Relaxed point defects in NbCu3Te2S2 (Cmm2)

Each is one defect in a periodic cell, named by the atoms that it adds and removes. Nearby atoms may have rearranged, and its site needn't be the most stable one. Unless it was free, the lattice is the bulk crystal's, which may come from another functional.

One interstitial H atom (Cu18HNb6S12Te12, charge +1), loosely relaxed in r2SCAN:
49
Lattice="0 8.2914 5.6934 0 -8.2914 5.6934 11.9442 4.1457 0" pbc="T T T"
Te 2.197 0.006 1.492
Te 5.78 0.049 1.539
Te 6.159 4.187 1.534
Te 9.757 4.153 1.494
Cu 0.008 -0.468 2.745
Cu 7.964 0.03 2.958
Cu 3.982 4.181 2.961
H 0.018 1.539 3.27
S 3.98 -2.229 4.379
S 0.004 -1.917 4.443
S 7.954 -1.86 4.377
S 7.973 1.915 4.382
S 4.007 2.293 4.383
S 3.994 6.07 4.368
S 7.94 6.442 4.378
S 0.013 2.172 4.484
Cu 1.982 -6.171 5.594
Cu 2.007 -2.047 5.625
Cu 5.96 -2.037 5.616
Cu 9.952 -2.027 5.593
Cu 2.048 2.112 5.614
Cu 5.993 2.11 5.626
Cu 9.946 2.096 5.621
Cu 1.987 6.234 5.557
Cu 5.963 6.267 5.626
Cu 9.908 6.269 5.596
Cu 9.958 10.382 5.554
Nb 0 -8.253 5.677
Nb 3.986 -4.12 5.737
Nb 0.003 0.045 5.694
Nb 7.956 0.023 5.737
Nb 4.005 4.188 5.735
Nb 7.944 8.339 5.73
Te 1.803 -4.116 7.237
Te 2.159 0.038 7.193
Te 5.78 0.034 7.229
Te 10.138 0.03 7.231
Te 1.818 4.184 7.22
Te 6.168 4.193 7.235
Te 9.778 4.192 7.176
Te 10.133 8.331 7.216
Cu 7.961 0.038 8.649
Cu 11.933 4.207 8.605
Cu 3.98 4.168 8.656
S -0.001 -1.844 10.008
S 11.942 6.091 10.045
S 7.951 1.928 10.056
S 3.976 2.285 10.07
Cu 5.969 2.118 11.304

One interstitial H atom (Cu18HNb6S12Te12, charge -1), loosely relaxed in r2SCAN:
49
Lattice="0 8.2914 5.6934 0 -8.2914 5.6934 11.9442 4.1457 0" pbc="T T T"
Nb 0.001 -0.005 0.03
Te 2.168 0.006 1.528
Te 5.791 0.032 1.484
Te 9.757 4.143 1.51
Te 6.186 4.16 1.64
Cu 7.961 -0.003 2.933
Cu 3.979 4.142 2.898
Cu 11.926 4.126 2.944
S 3.925 -2.21 4.345
S 3.943 2.242 4.348
S 7.954 -1.901 4.351
S 0.005 1.866 4.37
S 7.961 1.88 4.357
S 11.939 2.237 4.362
S 3.961 6.038 4.358
S 7.957 6.398 4.355
H 5.595 -4.255 4.648
Cu 1.998 -6.175 5.603
Nb 4.105 -4.183 5.623
Cu 2.011 -2.149 5.609
Cu 5.964 -2.08 5.596
Cu 9.946 -2.08 5.569
Cu 5.946 2.05 5.558
Cu 1.99 2.061 5.615
Cu 9.945 2.062 5.586
Cu 1.999 6.226 5.607
Cu 5.955 6.23 5.585
Cu 9.95 6.203 5.585
Cu 9.961 10.354 5.594
Nb 0.004 -0.028 5.722
Nb 7.949 -0.016 5.711
Nb 3.97 4.136 5.693
Nb 7.967 8.29 5.706
Te 1.785 -4.161 7.245
Te 2.174 -0.026 7.211
Te 5.778 -0.004 7.205
Te 10.141 -0.015 7.186
Te 1.806 4.145 7.209
Te 6.149 4.135 7.161
Te 9.765 4.136 7.211
Te 10.138 8.278 7.201
Cu 7.973 -0.01 8.622
Cu 3.994 4.109 8.6
Cu 11.942 4.137 8.638
S 8.006 1.88 10.026
S 3.88 2.153 10.011
S 0.004 -1.895 10.06
S 11.941 6.025 10.055
Cu 6.029 2.109 11.22

One interstitial H atom (Cu18HNb6S12Te12, atomic moments summing to 0.7 μB), loosely relaxed in r2SCAN:
49
Lattice="0 8.2914 5.6934 0 -8.2914 5.6934 11.9442 4.1457 0" pbc="T T T"
Nb 11.933 4.139 0.009
Te 2.16 0.013 1.518
Te 5.773 0.105 1.454
Te 9.746 4.139 1.494
Te 6.143 4.233 1.701
Cu 7.934 0.006 2.921
Cu 11.918 4.129 2.929
Cu 3.921 4.162 2.948
S 0.001 -1.912 4.342
S 7.963 1.888 4.342
S 3.989 -2.286 4.363
S 7.926 -1.893 4.352
S 0.006 1.87 4.353
S 3.966 2.259 4.364
S 3.953 6.052 4.364
S 7.947 6.387 4.363
H 5.805 -4.585 4.879
Cu 1.949 -6.193 5.576
Cu 2.017 -2.131 5.587
Cu 5.96 -2.066 5.642
Cu 9.935 -2.081 5.556
Cu 1.993 2.065 5.6
Cu 5.979 2.095 5.577
Cu 9.948 2.062 5.573
Cu 1.988 6.231 5.604
Cu 9.953 6.203 5.577
Cu 5.937 6.262 5.598
Cu 9.974 10.342 5.596
Nb 4.074 -4.214 5.669
Nb 0.005 -0.027 5.701
Nb 7.955 -0.003 5.701
Nb 3.97 4.153 5.713
Nb 7.976 8.291 5.691
Te 1.803 -4.161 7.198
Te 2.177 -0.024 7.197
Te 5.786 0.032 7.207
Te 10.146 -0.017 7.177
Te 1.791 4.147 7.197
Te 9.762 4.133 7.188
Te 6.149 4.174 7.194
Te 10.128 8.269 7.208
Cu 7.978 -0.04 8.611
Cu 3.954 4.111 8.612
Cu 11.934 4.125 8.618
S 0.005 -1.902 10.047
S 8.048 1.864 9.994
S 3.828 2.182 9.985
S 11.921 6.022 10.026
Cu 6.067 2.186 11.159
